Relaxed point defects in Cu2ZnSnSe2S2 (Fmm2)

Each is one defect in a periodic cell, named by the atoms that it adds and removes. Nearby atoms may have rearranged, and its site needn't be the most stable one. Unless it was free, the lattice is the bulk crystal's, which may come from another functional.

One interstitial N atom (Cu12NS12Se12Sn6Zn6, charge -1), loosely relaxed in r2SCAN:
49
Lattice="-3.897 7.8771 5.5755 -3.897 7.8771 -5.5755 -7.7941 -7.8771 0" pbc="T T T"
Cu -9.451 2.262 -5.243
S -10.332 -0.461 -4.681
S -5.844 3.915 -4.422
S -9.694 4.228 -4.364
S -5.916 7.864 -4.444
Sn -7.64 0.11 -3.127
Sn -3.85 3.917 -2.959
Zn -7.761 3.956 -3.02
Zn -4.041 7.811 -3.04
Sn -7.888 7.868 -3.001
Sn -11.68 3.991 -2.917
Se -7.86 -1.976 -1.592
Se -11.58 1.848 -1.522
Se -7.751 2.08 -1.465
Se -7.759 5.849 -1.452
Se -7.689 9.932 -1.53
Se -3.819 1.874 -1.422
Se -3.904 5.957 -1.418
Se -11.713 6.012 -1.346
Cu -5.947 -1.805 -0.161
Cu -5.816 1.967 -0.061
Cu -1.823 1.955 -0.059
Cu -13.735 5.5 -0.135
Cu -5.734 9.704 -0.101
Cu -9.616 9.871 -0.085
Cu -9.734 -1.948 -0.008
Cu -9.699 1.962 0.011
Cu -9.707 5.929 0.008
Cu -5.831 5.924 0.002
N -12.867 8.389 0.968
S -9.707 -3.943 1.1
S -9.758 3.938 1.144
S -5.795 3.933 1.07
S -9.457 7.915 1.117
S -9.666 -0.004 1.187
S -5.992 0.052 1.153
S -5.767 7.838 1.195
S -5.749 11.579 1.189
Zn -3.871 3.885 2.382
Zn -7.827 0.035 2.64
Zn -11.636 3.884 2.594
Sn -7.742 3.935 2.583
Zn -7.657 7.875 2.569
Sn -11.611 -0.007 2.718
Se -3.982 5.673 4.01
Se -7.801 5.991 4.122
Se -7.734 1.954 4.157
Se -11.472 2.055 4.235
Cu -5.873 5.878 5.573

One interstitial N atom (Cu12NS12Se12Sn6Zn6, atomic moments summing to 0.8 μB), loosely relaxed in r2SCAN:
49
Lattice="-3.897 7.8771 5.5755 -3.897 7.8771 -5.5755 -7.7941 -7.8771 0" pbc="T T T"
Cu -9.43 2.201 -5.459
S -10.405 -0.432 -4.656
N -9.121 0.57 -4.456
S -5.835 3.93 -4.424
S -9.658 4.132 -4.396
S -5.913 7.87 -4.438
Sn -7.65 0.105 -3.055
Sn -3.855 3.91 -2.955
Sn -11.654 3.952 -2.956
Zn -7.74 3.976 -3.02
Sn -7.883 7.877 -2.983
Zn -4.143 7.766 -2.936
Se -7.846 -1.987 -1.569
Se -11.577 1.844 -1.51
Se -7.734 2.098 -1.458
Se -7.692 9.934 -1.502
Se -3.813 1.862 -1.432
Se -7.768 5.855 -1.445
Se -3.895 5.929 -1.379
Se -11.689 5.998 -1.398
Cu -13.715 5.568 -0.156
Cu -5.911 -1.877 -0.143
Cu -1.837 1.958 -0.051
Cu -5.741 9.763 -0.084
Cu -9.715 -1.958 0.003
Cu -1.968 -1.982 0.001
Cu -9.685 1.958 0.003
Cu -5.796 1.965 -0.045
Cu -9.721 5.924 0.003
Cu -5.856 5.924 0.02
Cu -9.613 9.869 -0.048
S -9.706 -3.949 1.11
S -5.947 0.018 1.126
S -9.748 3.934 1.132
S -5.778 3.932 1.094
S -9.531 7.907 1.119
S -9.669 -0.003 1.17
S -13.533 3.77 1.191
S -5.783 7.866 1.177
Zn -3.855 3.881 2.427
Zn -7.689 7.875 2.544
Zn -7.798 0.005 2.57
Zn -11.614 3.902 2.579
Sn -7.744 3.959 2.569
Sn -11.617 0.013 2.683
Se -3.97 5.714 4.024
Se -7.657 1.931 4.087
Se -7.783 5.994 4.111
Se -11.497 2.067 4.211

One interstitial N atom (Cu24NS24Se24Sn12Zn12, charge +1), loosely relaxed in r2SCAN:
97
Lattice="0 -11.8157 5.5755 7.7941 0 -11.151 7.7941 0 11.151" pbc="T T T"
Sn 7.789 -3.928 -8.554
Se 7.82 -1.845 -7.061
Se 7.785 -5.974 -7.037
Cu 5.885 -1.974 -5.594
Cu 9.778 -1.923 -5.613
S 5.791 -7.866 -4.419
S 9.777 -7.675 -4.381
S 5.887 -3.942 -4.428
S 9.715 -3.88 -4.431
S 5.795 -0.016 -4.402
Zn 7.798 -3.941 -3.055
Zn 7.391 -11.782 -2.976
Sn 11.705 -3.957 -2.957
Zn 3.883 -0.024 -3.005
Zn 11.698 -0.018 -3.032
Sn 7.761 -7.828 -2.935
Sn 3.909 -3.957 -2.945
Se 7.85 -2.073 -1.473
Se 11.723 -1.898 -1.455
Se 7.716 -9.899 -1.403
Se 3.914 -6.019 -1.439
Se 11.69 -6.019 -1.444
Se 7.788 -5.786 -1.422
Se 3.957 -1.899 -1.417
Cu 9.716 -9.857 -0.037
Cu 5.778 -9.848 0.044
Cu 5.845 -5.911 0.023
Cu 9.749 -5.904 -0.004
Cu 13.624 -5.929 0.004
Cu 5.928 -2.013 -0.027
Cu 9.781 -1.983 -0.016
Cu 13.673 -2.007 -0.028
Cu 2.15 -1.982 0.181
S 9.793 -11.803 1.15
S 9.697 -7.888 1.128
S 13.66 -7.908 1.142
S 6.048 -0.027 1.094
S 9.667 -0.007 1.124
S 13.467 -0.024 1.115
S 1.907 -7.907 1.181
S 5.866 -7.876 1.182
S 2.018 -4.043 1.185
S 13.59 -3.954 1.151
S 5.829 -3.944 1.175
S 9.798 -3.942 1.158
N 2.482 -0.509 1.347
Zn 7.806 -7.864 2.535
Sn 7.804 -11.814 2.615
Sn 11.674 -7.882 2.608
Zn 3.928 -3.972 2.565
Zn 11.693 -3.957 2.556
Sn 7.822 -3.94 2.636
Sn 4.138 -0.133 2.593
Zn 7.851 -0.016 2.575
Sn 3.885 -7.884 2.654
Sn 11.565 -0.028 2.653
Se 11.654 -9.938 4.114
Se 7.788 -9.747 4.112
Se 7.817 -6.002 4.138
Se 11.682 -5.838 4.134
Se 3.88 -9.95 4.182
Se 3.948 -5.829 4.167
Se 3.967 -2.12 4.175
Se 11.697 -2.079 4.155
Se 7.825 -1.889 4.16
Cu 1.862 -9.485 5.429
Cu 1.955 -5.792 5.508
Cu 5.869 -9.843 5.573
Cu 9.715 -9.841 5.563
Cu 13.558 -9.832 5.596
Cu 5.894 -5.908 5.608
Cu 9.749 -5.907 5.599
Cu 13.638 -5.905 5.558
Cu 5.901 -1.998 5.625
Cu 9.758 -1.981 5.611
S 5.819 -7.889 6.741
S 9.784 -7.886 6.739
S 5.942 -3.956 6.791
S 9.702 -3.948 6.769
S 5.827 -0.011 6.752
S 9.781 -0.013 6.76
S 1.505 -11.026 7.041
Zn 3.916 -7.906 8.127
Zn 11.683 -7.891 8.125
Sn 7.804 -7.887 8.211
Zn 7.838 -3.914 8.212
Sn 7.804 -0.029 8.239
Se 3.861 -9.841 9.635
Se 7.785 -9.947 9.725
Se 11.663 -9.77 9.715
Se 7.795 -5.839 9.735
Se 7.92 -2.027 9.831
Cu 5.793 -9.877 11.115
Cu 9.75 -5.972 11.128
Cu 9.725 -9.868 11.166
Zn 7.772 -7.845 13.672
Se 7.69 -9.734 15.278

One interstitial C atom (CCu12S12Se12Sn6Zn6, charge +2), relaxed in r2SCAN:
49
Lattice="-3.897 7.8771 5.5755 -3.897 7.8771 -5.5755 -7.7941 -7.8771 0" pbc="T T T"
S -9.609 3.803 -4.661
S -5.815 3.908 -4.465
S -9.787 -0.038 -4.423
S -5.811 7.848 -4.407
Zn -7.763 3.736 -3.262
Sn -7.875 7.991 -3.088
Sn -11.36 3.781 -2.958
Sn -3.851 3.935 -2.973
Zn -3.908 7.851 -3.025
Sn -7.833 -0.04 -2.909
Se -8.468 5.716 -1.785
C -10.373 5.307 -1.706
Se -7.809 2.071 -1.482
Se -3.928 5.976 -1.454
Se -7.832 -2.109 -1.439
Se -11.669 1.803 -1.417
Se -3.803 1.939 -1.414
Se -7.764 9.919 -1.448
Se -11.713 6.563 -1.338
Cu -5.871 -2.018 -0.072
Cu -5.834 2.019 -0.139
Cu -9.776 -2.033 0.013
Cu -9.733 1.925 -0.014
Cu -13.626 5.871 0
Cu -9.699 9.788 -0.016
Cu -5.851 9.825 -0.03
Cu -9.702 13.783 -0.019
Cu -1.902 1.996 0.092
Cu -9.992 5.858 0.239
Cu -5.516 5.896 0.304
S -5.901 0.015 0.965
S -9.715 -0.044 1.137
S -13.553 3.909 1.127
S -9.768 3.85 1.233
S -5.755 3.888 1.16
S -5.891 7.892 1.159
S -9.594 -3.925 1.285
S -9.686 7.875 1.26
Zn -7.753 0.371 2.275
Zn -3.799 3.938 2.536
Zn -11.702 3.882 2.579
Sn -7.733 4.068 2.634
Zn -7.754 7.932 2.609
Sn -3.895 7.863 2.63
Se -7.715 1.983 4.063
Se -3.855 5.798 4.128
Se -11.7 2.008 4.151
Se -7.754 6.07 4.162
Cu -9.699 1.798 5.418

One interstitial C atom (CCu12S12Se12Sn6Zn6), relaxed in r2SCAN:
49
Lattice="-3.897 7.8771 5.5755 -3.897 7.8771 -5.5755 -7.7941 -7.8771 0" pbc="T T T"
S -5.874 3.906 -4.438
S -9.68 4.115 -4.389
S -5.991 7.843 -4.441
S -10.318 0.879 -4.13
Sn -7.612 -0.135 -3.091
Zn -7.774 3.859 -3.039
Sn -3.902 3.943 -2.972
Sn -7.95 7.831 -2.959
Sn -11.689 3.961 -2.945
Zn -4.348 7.933 -2.857
Se -7.728 -2.127 -1.467
Se -7.821 1.95 -1.536
Se -7.737 5.761 -1.476
Se -3.847 6.007 -1.463
Se -7.803 9.897 -1.473
Se -3.922 1.898 -1.444
Se -11.635 5.995 -1.414
Se -11.761 1.948 -1.334
Cu -5.926 2.009 -0.068
Cu -9.68 -1.968 -0.034
Cu -5.812 -1.861 -0.039
Cu -9.739 1.926 -0.033
Cu -2.024 1.973 0.034
Cu -9.659 5.861 -0.022
Cu -5.801 5.853 -0.038
Cu -5.937 9.742 0.039
Cu -9.727 9.818 0
Cu -9.682 13.751 -0.024
Cu -13.472 5.904 0.162
S -9.695 -0.026 1.149
S -5.997 0.06 1.136
S -9.761 3.889 1.132
S -1.978 3.941 1.15
S -9.47 7.834 1.101
S -5.821 11.719 1.144
S -5.79 3.924 1.174
C -13.262 7.414 1.224
S -5.815 7.783 1.173
Zn -11.687 3.914 2.499
Sn -11.646 -0.049 2.646
Zn -7.849 -0.008 2.576
Sn -7.789 3.946 2.612
Zn -3.876 3.941 2.566
Zn -7.684 7.877 2.573
Se -11.794 2.054 4.083
Se -7.74 5.995 4.142
Se -7.794 1.89 4.154
Se -3.774 5.801 4.196
Cu -9.818 2.38 5.333

One interstitial C atom (CCu12S12Se12Sn6Zn6, charge -2), loosely relaxed in r2SCAN:
49
Lattice="-3.897 7.8771 5.5755 -3.897 7.8771 -5.5755 -7.7941 -7.8771 0" pbc="T T T"
S -10.296 1.412 -4.451
S -5.803 3.889 -4.425
S -5.73 7.793 -4.333
C -9.96 -0.233 -4.046
Zn -7.769 3.932 -3.117
Sn -8.035 -0.133 -3.01
Sn -11.42 3.479 -3.039
Sn -7.767 7.868 -2.971
Sn -3.873 3.862 -2.892
Zn -3.803 7.602 -2.803
Se -7.804 2.044 -1.546
Se -11.764 5.698 -1.485
Se -7.81 5.803 -1.476
Se -7.741 -2.142 -1.426
Se -3.867 1.793 -1.415
Se -7.803 9.909 -1.428
Se -11.795 1.64 -1.197
Se -3.913 5.777 -1.223
Cu -5.757 -1.585 -0.187
Cu -5.89 2.079 -0.068
Cu -9.833 5.883 -0.102
Cu -9.72 1.904 -0.034
Cu -1.881 1.864 0.016
Cu -9.665 13.755 -0.006
Cu -9.659 -2.113 0.075
Cu -5.964 5.884 0.052
Cu -9.734 9.768 0.065
Cu -5.956 9.876 0.109
Cu -13.824 6.174 0.274
S -5.595 -3.497 0.991
S -9.748 3.9 1.087
S -13.655 4.01 1.145
S -9.622 -0.089 1.158
S -5.891 0.153 1.184
S -1.905 3.79 1.235
S -5.818 3.95 1.233
S -9.766 7.787 1.182
S -5.937 7.845 1.176
Zn -11.682 3.997 2.408
Zn -7.865 7.842 2.509
Zn -7.766 -0.279 2.595
Sn -11.665 0 2.556
Zn -3.83 3.918 2.569
Sn -7.843 3.869 2.664
Se -11.715 2.132 3.936
Se -7.681 1.743 4.075
Se -3.821 5.858 4.115
Se -7.67 6.001 4.083
Cu -9.578 2.707 5.061

One interstitial C atom (CCu12S12Se12Sn6Zn6, charge -1, atomic moments summing to 0.6 μB), loosely relaxed in r2SCAN:
49
Lattice="-3.897 7.8771 5.5755 -3.897 7.8771 -5.5755 -7.7941 -7.8771 0" pbc="T T T"
S -10.608 0.863 -4.786
S -5.838 3.908 -4.402
S -9.601 4.169 -4.416
S -5.841 7.828 -4.352
C -9.749 -0.472 -4.205
Sn -7.941 -0.035 -3.051
Sn -11.602 3.828 -2.952
Zn -7.746 3.918 -3.011
Sn -7.842 7.852 -2.953
Sn -3.867 3.871 -2.924
Zn -3.883 7.719 -2.926
Se -7.744 -2.056 -1.457
Se -7.79 2.052 -1.458
Se -11.678 1.788 -1.363
Se -3.888 1.824 -1.408
Se -7.767 5.809 -1.437
Se -11.721 5.905 -1.399
Se -3.854 5.884 -1.351
Se -7.782 9.91 -1.44
Cu -5.785 -1.812 -0.08
Cu -9.665 -2.015 0.046
Cu -9.722 1.942 0.02
Cu -1.941 1.922 0.022
Cu -5.866 1.997 -0.016
Cu -9.739 5.914 -0.049
Cu -5.852 5.866 0.022
Cu -5.856 9.727 0.002
Cu -9.709 9.808 0.043
Cu -9.664 13.767 0.017
Cu -13.572 5.896 0.196
S -9.747 3.94 1.12
S -5.847 11.695 1.124
S -9.686 -0.032 1.188
S -5.939 0.055 1.19
S -5.767 3.923 1.195
S -1.943 3.882 1.189
S -9.674 7.837 1.18
S -5.869 7.797 1.197
Zn -11.697 4.086 2.407
Zn -7.806 7.845 2.549
Zn -7.818 -0.091 2.604
Sn -7.782 3.932 2.615
Zn -3.843 3.946 2.584
Sn -11.674 0.023 2.666
Se -11.808 2.234 3.945
Se -7.738 1.87 4.131
Se -7.706 5.982 4.141
Se -3.801 5.83 4.168
Cu -9.736 2.542 5.169

One interstitial C atom (CCu12S12Se12Sn6Zn6, charge +1, atomic moments summing to 0.8 μB), loosely relaxed in r2SCAN:
49
Lattice="-3.897 7.8771 5.5755 -3.897 7.8771 -5.5755 -7.7941 -7.8771 0" pbc="T T T"
S -10.421 0.691 -4.404
S -5.88 3.921 -4.434
S -9.69 4.055 -4.364
S -5.969 7.852 -4.414
Sn -7.633 -0.132 -3.002
Zn -7.758 3.888 -3.02
Sn -3.921 3.938 -2.953
Sn -11.719 3.962 -2.944
Sn -7.942 7.845 -2.938
Zn -4.396 7.904 -2.758
Se -7.798 1.964 -1.521
Se -7.736 5.78 -1.455
Se -7.796 9.909 -1.452
Se -7.71 -2.13 -1.443
Se -11.701 1.945 -1.365
Se -3.914 1.888 -1.444
Se -11.602 6.018 -1.434
Se -3.831 5.989 -1.427
Cu -9.654 -1.977 -0.013
Cu -5.78 -1.914 -0.007
Cu -9.7 1.928 -0.031
Cu -5.891 1.983 -0.032
Cu -2.019 1.961 0.036
Cu -9.661 5.873 -0.007
Cu -5.805 5.884 -0.01
Cu -9.727 9.829 0.007
Cu -5.882 9.802 0.011
Cu -9.702 13.767 -0.012
Cu -13.469 5.894 0.077
S -9.702 -0.022 1.149
S -5.973 0.03 1.14
S -9.756 3.896 1.13
S -9.567 7.845 1.118
S -5.791 3.927 1.166
S -1.989 3.931 1.151
C -13.22 7.366 1.225
S -5.84 7.833 1.162
S -5.824 11.761 1.163
Zn -11.676 3.934 2.487
Sn -11.663 -0.033 2.633
Zn -7.847 0.013 2.553
Zn -3.89 3.937 2.566
Sn -7.781 3.966 2.611
Zn -7.73 7.885 2.552
Se -7.775 1.902 4.138
Se -11.808 2.077 4.067
Se -7.743 6.011 4.133
Se -3.807 5.814 4.176
Cu -9.803 2.358 5.307

One interstitial Fe atom (Cu12FeS12Se12Sn6Zn6, charge +2, atomic moments summing to 3.8 μB), loosely relaxed in r2SCAN:
49
Lattice="-3.897 7.8771 5.5755 -3.897 7.8771 -5.5755 -7.7941 -7.8771 0" pbc="T T T"
Cu -5.846 5.902 -5.561
Cu -9.75 2.101 -5.441
S -9.793 -0.006 -4.374
S -5.902 3.94 -4.41
S -5.847 7.871 -4.416
S -9.743 4.029 -4.349
Sn -11.782 3.929 -2.952
Zn -7.794 3.945 -3.009
Zn -4.01 7.879 -2.997
Sn -7.736 -0.001 -2.891
Sn -3.942 3.925 -2.916
Sn -7.818 7.885 -2.931
Se -7.821 -2.07 -1.429
Se -11.699 1.889 -1.433
Se -3.887 1.869 -1.424
Se -7.815 2.068 -1.428
Se -7.84 5.823 -1.436
Se -11.68 6.027 -1.4
Se -3.921 6 -1.434
Se -7.845 9.952 -1.442
Cu -5.86 -1.954 -0.056
Cu -5.893 9.83 -0.058
Cu -9.786 -1.972 0.001
Cu -9.773 1.95 0.004
Cu -5.861 2 -0.022
Cu -1.962 1.96 0.007
Cu -5.899 5.878 -0.027
Cu -13.658 5.781 0.101
Cu -9.737 5.907 0.062
Cu -9.741 9.842 0.058
S -5.863 0.008 1.108
S -9.822 3.911 1.148
S -2.034 3.931 1.13
S -5.978 7.86 1.082
S -9.732 -0.012 1.167
S -5.838 3.936 1.17
S -9.697 7.872 1.186
S -5.829 11.733 1.215
Zn -7.721 0.013 2.419
Zn -3.923 3.922 2.531
Sn -4.034 7.873 2.523
Zn -11.689 3.941 2.565
Sn -7.84 3.974 2.602
Zn -7.803 7.867 2.576
Se -11.673 2.009 4.146
Se -3.888 5.847 4.124
Se -7.784 1.878 4.171
Se -7.773 5.985 4.154
Fe -9.555 0.009 4.36

One interstitial Fe atom (Cu12FeS12Se12Sn6Zn6, charge +4, atomic moments summing to 3.8 μB), loosely relaxed in r2SCAN:
49
Lattice="-3.897 7.8771 5.5755 -3.897 7.8771 -5.5755 -7.7941 -7.8771 0" pbc="T T T"
Cu -9.731 2.082 -5.491
S -9.779 -0.016 -4.398
S -5.902 3.936 -4.418
S -9.725 4.003 -4.368
S -5.829 7.867 -4.423
Sn -11.762 3.939 -2.963
Zn -7.799 3.956 -3.014
Zn -3.987 7.882 -3.018
Sn -7.742 0.011 -2.914
Sn -3.938 3.931 -2.929
Sn -7.797 7.894 -2.937
Se -7.796 -2.071 -1.43
Se -11.666 1.89 -1.439
Se -3.881 1.866 -1.43
Se -7.799 2.069 -1.425
Se -7.8 5.828 -1.44
Se -11.651 6.032 -1.409
Se -3.882 6.004 -1.436
Se -7.806 9.967 -1.445
Cu -5.832 -1.968 -0.06
Cu -5.85 9.818 -0.078
Cu -9.743 -1.964 -0.009
Cu -9.737 1.958 -0.002
Cu -5.84 1.99 -0.039
Cu -1.951 1.959 -0.004
Cu -9.689 5.91 0.04
Cu -5.849 5.886 -0.049
Cu -9.702 9.85 0.036
Cu -9.725 13.777 -0.003
Cu -13.629 5.764 0.089
S -5.83 -0.001 1.089
S -9.813 3.922 1.135
S -5.815 3.938 1.148
S -2.01 3.929 1.115
S -5.964 7.855 1.068
S -9.707 -0.007 1.169
S -9.69 7.876 1.166
S -5.817 11.723 1.209
Zn -7.685 0.029 2.409
Zn -3.913 3.941 2.516
Sn -4.028 7.882 2.521
Zn -11.691 3.935 2.562
Sn -7.825 3.967 2.583
Zn -7.807 7.87 2.564
Se -11.672 2.011 4.146
Se -3.868 5.851 4.122
Se -7.763 5.983 4.143
Se -7.758 1.879 4.152
Fe -9.538 -0.023 4.34

One interstitial Fe atom (Cu12FeS12Se12Sn6Zn6, atomic moments summing to 2.2 μB), loosely relaxed in r2SCAN:
49
Lattice="-3.897 7.8771 5.5755 -3.897 7.8771 -5.5755 -7.7941 -7.8771 0" pbc="T T T"
S -9.621 3.89 -4.459
S -5.866 3.913 -4.45
S -5.833 7.857 -4.46
S -9.929 -0.014 -4.387
Zn -7.761 3.896 -3.057
Sn -11.696 3.902 -3.024
Sn -3.904 3.934 -2.96
Sn -7.809 7.887 -2.987
Zn -4.071 7.879 -2.951
Sn -7.843 -0.001 -2.7
Se -3.918 1.882 -1.457
Se -7.758 5.809 -1.514
Se -3.896 5.989 -1.451
Se -7.751 9.956 -1.502
Se -11.703 1.857 -1.434
Se -11.719 6.05 -1.414
Se -7.817 -2.133 -1.33
Se -7.814 2.133 -1.336
Cu -1.96 1.936 -0.066
Cu -9.712 5.951 -0.101
Cu -9.695 9.841 -0.079
Cu -5.833 -1.999 0.022
Cu -9.808 2.012 0.047
Cu -5.847 1.99 0.033
Cu -13.664 5.922 0.038
Cu -5.86 5.947 -0.036
Cu -13.619 9.783 0.012
Cu -5.857 9.857 -0.008
Cu -9.801 -1.975 0.05
Fe -11.591 7.876 0.354
S -9.457 7.891 1.044
S -5.905 -0.009 1.138
S -2.039 3.885 1.089
S -9.854 4.01 1.112
S -5.764 3.987 1.105
S -5.849 7.884 1.148
S -9.708 0.012 1.159
S -13.602 3.937 1.163
Zn -7.8 0.006 2.513
Zn -3.892 3.948 2.49
Zn -11.699 3.957 2.545
Sn -11.682 0.003 2.629
Sn -7.802 3.987 2.554
Zn -7.684 7.879 2.603
Se -7.786 1.854 4.145
Se -11.669 2.065 4.121
Se -3.884 5.803 4.106
Se -7.795 6.024 4.137
Cu -5.849 5.88 5.532

One interstitial Fe atom (Cu12FeS12Se12Sn6Zn6, charge +1, atomic moments summing to 2.9 μB), loosely relaxed in r2SCAN:
49
Lattice="-3.897 7.8771 5.5755 -3.897 7.8771 -5.5755 -7.7941 -7.8771 0" pbc="T T T"
Cu -5.864 5.895 -5.56
Cu -9.723 2.156 -5.453
S -9.838 -0.01 -4.424
S -5.907 3.93 -4.413
S -5.861 7.867 -4.41
S -9.744 4.047 -4.334
Zn -7.796 3.951 -3.006
Zn -3.999 7.875 -3.02
Sn -7.799 -0.001 -2.927
Sn -3.932 3.924 -2.934
Sn -11.781 3.957 -2.927
Sn -7.84 7.883 -2.934
Se -7.808 -2.07 -1.437
Se -11.693 1.884 -1.448
Se -3.888 1.871 -1.43
Se -7.8 2.071 -1.437
Se -7.823 5.827 -1.426
Se -3.923 5.993 -1.444
Se -11.671 6.058 -1.421
Se -7.816 9.948 -1.439
Cu -9.775 -1.982 -0.017
Cu -5.865 -1.941 -0.04
Cu -9.758 1.973 -0.012
Cu -5.858 2.009 -0.02
Cu -1.967 1.961 0.012
Cu -5.887 5.881 -0.008
Cu -9.725 9.835 0.049
Cu -5.867 9.806 -0.043
Cu -13.659 5.731 0.07
Cu -9.74 5.914 0.057
S -9.722 -0.008 1.119
S -5.881 0.021 1.114
S -9.815 3.92 1.149
S -2.032 3.933 1.137
S -5.938 7.852 1.125
S -5.847 3.937 1.18
S -9.701 7.875 1.196
S -5.81 11.718 1.219
Zn -7.766 0.012 2.43
Zn -3.927 3.921 2.529
Zn -11.672 3.927 2.58
Sn -7.843 3.954 2.624
Zn -7.799 7.863 2.57
Sn -3.965 7.865 2.569
Se -7.763 1.864 4.147
Se -3.914 5.809 4.134
Se -11.68 2.022 4.165
Se -7.789 5.985 4.153
Fe -9.649 0.021 4.413

One interstitial Co atom (CoCu12S12Se12Sn6Zn6, charge +3), relaxed in r2SCAN:
49
Lattice="-3.897 7.8771 5.5755 -3.897 7.8771 -5.5755 -7.7941 -7.8771 0" pbc="T T T"
S -9.714 0.002 -4.5
S -5.922 3.909 -4.423
S -5.84 7.853 -4.443
S -9.779 4.034 -4.344
Zn -3.985 7.891 -3.062
Zn -7.822 3.927 -3.015
Sn -7.693 0.003 -2.936
Sn -3.954 3.919 -2.945
Sn -11.839 3.996 -2.938
Sn -7.806 7.865 -2.941
Se -7.799 -2.06 -1.459
Se -11.685 1.888 -1.483
Se -3.903 6.014 -1.487
Se -3.887 1.875 -1.429
Se -7.813 2.052 -1.443
Se -7.786 5.81 -1.434
Se -7.786 9.923 -1.446
Se -11.661 6.136 -1.315
Co -13.125 7.919 -1.059
Cu -9.776 -1.995 -0.064
Cu -5.845 -1.962 -0.053
Cu -5.924 -5.723 0.036
Cu -9.781 1.959 -0.031
Cu -5.858 2 -0.039
Cu -1.97 1.957 -0.001
Cu -13.746 5.783 0.003
Cu -9.675 5.926 0.046
Cu -5.831 5.916 -0.004
Cu -9.683 9.817 0.02
Cu -5.822 9.78 -0.034
Cu -9.757 13.743 0.005
S -9.671 -0.023 1.089
S -5.858 0.011 1.107
S -9.839 3.917 1.109
S -5.862 3.93 1.149
S -2.06 3.931 1.102
S -9.603 7.871 1.199
S -5.816 7.854 1.179
S -5.85 11.744 1.164
Zn -7.74 0.031 2.394
Zn -3.953 3.886 2.498
Zn -11.719 3.968 2.524
Sn -11.61 -0.017 2.639
Sn -7.871 3.958 2.593
Zn -7.691 7.869 2.579
Se -11.713 2.074 4.144
Se -3.935 5.761 4.117
Se -7.775 5.972 4.15
Se -7.776 1.841 4.238

One interstitial Co atom (CoCu12S12Se12Sn6Zn6, charge +1, atomic moments summing to 2 μB), loosely relaxed in r2SCAN:
49
Lattice="-3.897 7.8771 5.5755 -3.897 7.8771 -5.5755 -7.7941 -7.8771 0" pbc="T T T"
S -5.861 3.9 -4.451
S -9.866 -0.013 -4.354
S -9.658 3.879 -4.42
S -5.823 7.865 -4.439
Zn -7.751 3.925 -3.05
Sn -11.681 3.885 -3.007
Sn -3.884 3.94 -2.98
Sn -7.799 7.888 -2.963
Zn -4.059 7.887 -2.937
Sn -7.854 0.002 -2.691
Se -7.752 5.818 -1.48
Se -11.667 5.999 -1.506
Se -7.757 9.941 -1.459
Se -7.768 -2.124 -1.355
Se -11.676 1.904 -1.423
Se -3.863 1.904 -1.439
Se -7.772 2.129 -1.357
Se -3.885 5.979 -1.445
Cu -9.73 5.979 -0.083
Cu -9.731 9.788 -0.06
Cu -9.762 -1.984 0.019
Cu -5.811 -2.022 0.035
Cu -9.761 2.022 0.036
Cu -5.81 1.999 0.019
Cu -1.915 1.961 -0.024
Cu -5.843 5.922 -0.013
Cu -13.57 5.957 0.005
Cu -13.551 9.768 -0.012
Cu -5.842 9.858 0.002
Cu -9.702 13.763 -0.018
Co -11.621 7.87 0.365
S -9.709 0.009 1.137
S -5.856 -0.01 1.113
S -1.987 3.914 1.139
S -9.795 4.002 1.138
S -9.555 7.882 1.148
S -13.572 3.954 1.156
S -5.771 3.964 1.162
S -5.849 7.879 1.158
Zn -7.777 0.005 2.439
Sn -11.673 0.006 2.634
Zn -11.681 3.931 2.553
Zn -3.875 3.948 2.554
Sn -7.782 4.008 2.568
Zn -7.662 7.867 2.638
Se -7.757 1.893 4.059
Se -11.636 2.056 4.141
Se -3.844 5.827 4.135
Se -7.763 5.978 4.166

One interstitial Co atom (CoCu12S12Se12Sn6Zn6, charge -1, atomic moments summing to 1.8 μB), loosely relaxed in r2SCAN:
49
Lattice="-3.897 7.8771 5.5755 -3.897 7.8771 -5.5755 -7.7941 -7.8771 0" pbc="T T T"
S -9.615 3.872 -4.453
S -5.873 3.908 -4.455
S -9.913 -0.036 -4.385
S -5.836 7.857 -4.442
Zn -7.762 3.884 -3.053
Sn -3.905 3.938 -2.973
Sn -11.672 3.985 -2.97
Sn -7.819 7.891 -2.981
Zn -4.017 7.886 -2.981
Sn -7.79 0.016 -2.747
Se -11.723 1.872 -1.456
Se -3.895 1.885 -1.457
Se -7.79 5.807 -1.513
Se -3.92 5.989 -1.462
Se -7.781 9.96 -1.496
Se -11.73 6.164 -1.421
Se -7.821 -2.102 -1.325
Se -7.824 2.132 -1.32
Cu -9.771 5.949 -0.084
Cu -9.741 9.823 -0.068
Cu -9.822 -1.992 0.033
Cu -5.818 -2.031 0.009
Cu -1.937 1.942 -0.047
Cu -9.843 2.035 0.028
Cu -5.829 2.014 0.019
Cu -13.639 5.907 0.048
Cu -5.891 5.945 -0.031
Cu -13.585 9.752 0.038
Cu -5.873 9.855 -0.017
Co -11.564 7.889 0.436
S -9.434 7.883 1.035
S -9.744 0.014 1.115
S -5.882 -0.009 1.088
S -2.017 3.89 1.115
S -9.873 4.019 1.122
S -5.759 3.995 1.124
S -5.852 7.886 1.148
S -13.592 3.929 1.166
Zn -7.802 0.003 2.407
Zn -3.883 3.956 2.492
Sn -11.683 0.009 2.632
Sn -7.811 3.908 2.595
Zn -11.694 3.982 2.566
Zn -7.702 7.868 2.595
Se -7.797 1.727 4.144
Se -11.651 2.068 4.131
Se -3.875 5.809 4.113
Se -7.785 6.009 4.13
Cu -5.843 5.884 5.537
